Relaxed structures: Pm-3m ZrIr3(100) on Pm-3m HfIr3(100)

1 cell of ZrIr3(100) on 1 of HfIr3(100), with [001] along [010]; the film is strained by −0.4% and −0.4% in the plane and +0.4% along its normal. The learned potential PET-MAD placed the film on the substrate, for up to three pairs of terminations. DFT then relaxed up to 6 Å on each side of the interface, with the rest of the substrate held and the rest of the film rigid, and the same atoms of each slab alone.

The interface (3 Hf, 18 Ir and 3 Zr atoms), relaxed in r2SCAN+rVV10:
24
Lattice="3.926 0 0 0 3.926 0 0 0 35.84" pbc="T T F"
Ir 0.002 1.965 7.13
Ir 1.967 3.92 7.13
Hf 0.002 0.002 9.021
Ir 1.964 1.962 8.978
Ir 0.003 1.962 10.965
Ir 1.964 3.924 10.965
Ir 1.965 1.962 12.907
Hf 0.002 3.925 12.947
Ir 0.001 1.962 14.888
Ir 1.965 3.925 14.888
Ir 1.965 1.962 16.842
Hf 0.002 3.925 16.853
Ir 0.001 1.962 18.808
Ir 1.965 3.925 18.808
Ir 1.965 1.962 20.774
Zr 0.002 3.925 20.784
Ir 0.001 1.962 22.765
Ir 1.964 3.925 22.765
Zr 0 0 24.703
Ir 1.965 1.962 24.744
Ir 0.007 1.96 26.723
Ir 1.967 3.925 26.722
Ir 1.97 1.959 28.624
Zr 0.006 3.925 28.677

The strained slab of Pm-3m ZrIr3(100) alone (9 Ir and 3 Zr atoms), relaxed in r2SCAN+rVV10:
12
Lattice="3.926 0 0 0 3.926 0 0 0 23.04" pbc="T T F"
Ir 3.925 1.969 6.595
Ir 1.96 3.925 6.595
Zr 3.923 0.004 8.518
Ir 1.961 1.966 8.493
Ir 1.96 0.003 10.496
Ir 3.924 1.966 10.496
Zr 3.922 0.004 12.436
Ir 1.961 1.966 12.477
Ir 1.963 0.002 14.456
Ir 0.003 1.964 14.456
Zr 0.002 0.003 16.41
Ir 1.966 1.963 16.357

The interface (3 Hf, 18 Ir and 3 Zr atoms), relaxed in r2SCAN+rVV10:
24
Lattice="3.926 0 0 0 3.926 0 0 0 35.84" pbc="T T F"
Ir 1.966 1.959 7.146
Hf 0.001 3.925 7.138
Ir 1.965 0 9.056
Ir 0.003 1.96 9.056
Ir 1.962 1.963 11.025
Hf 3.923 0.001 11.067
Ir 1.962 0 12.997
Ir 3.924 1.963 12.997
Hf 3.925 0.001 14.968
Ir 1.962 1.963 14.969
Ir 1.962 0.001 16.925
Ir 3.925 1.964 16.925
Zr 3.925 0.001 18.899
Ir 1.962 1.964 18.905
Ir 1.962 0.001 20.877
Ir 3.925 1.964 20.877
Zr 3.925 0.002 22.83
Ir 1.962 1.964 22.868
Ir 1.962 0.001 24.823
Ir 3.925 1.965 24.824
Zr 0 0.004 26.789
Ir 1.961 1.965 26.828
Ir 0 1.966 28.682
Ir 1.965 3.925 28.682

The strained slab of Pm-3m ZrIr3(100) alone (9 Ir and 3 Zr atoms), relaxed in r2SCAN+rVV10:
12
Lattice="3.926 0 0 0 3.926 0 0 0 23.04" pbc="T T F"
Zr 3.925 0.003 6.684
Ir 1.962 1.964 6.71
Ir 1.962 0.002 8.591
Ir 3.925 1.966 8.591
Zr 0 0.003 10.595
Ir 1.963 1.966 10.588
Ir 1.962 0.002 12.551
Ir 3.926 1.966 12.552
Zr 0.001 0.005 14.516
Ir 1.962 1.966 14.556
Ir 1.965 0 16.41
Ir 0.001 1.967 16.409

The interface (3 Hf, 18 Ir and 3 Zr atoms), relaxed in r2SCAN+rVV10:
24
Lattice="3.926 0 0 0 3.926 0 0 0 35.84" pbc="T T F"
Ir 1.966 1.959 7.126
Hf 0.001 3.925 7.118
Ir 1.965 0 9.036
Ir 0.003 1.96 9.036
Hf 3.923 0.001 11.047
Ir 1.962 1.963 11.005
Ir 1.961 0 12.995
Ir 3.925 1.963 12.986
Hf 3.925 0 14.906
Ir 1.962 1.963 14.972
Ir 1.962 0 16.976
Ir 3.925 1.963 16.951
Ir 3.925 0 18.821
Ir 1.962 1.963 18.797
Ir 1.962 0 20.816
Zr 3.925 1.963 20.884
Ir 3.925 0.001 22.816
Ir 1.962 1.963 22.808
Ir 1.962 0 24.812
Zr 3.924 1.964 24.771
Ir 1.965 1.963 26.791
Ir 0.004 3.924 26.791
Zr 0.003 1.964 28.745
Ir 1.967 3.923 28.692
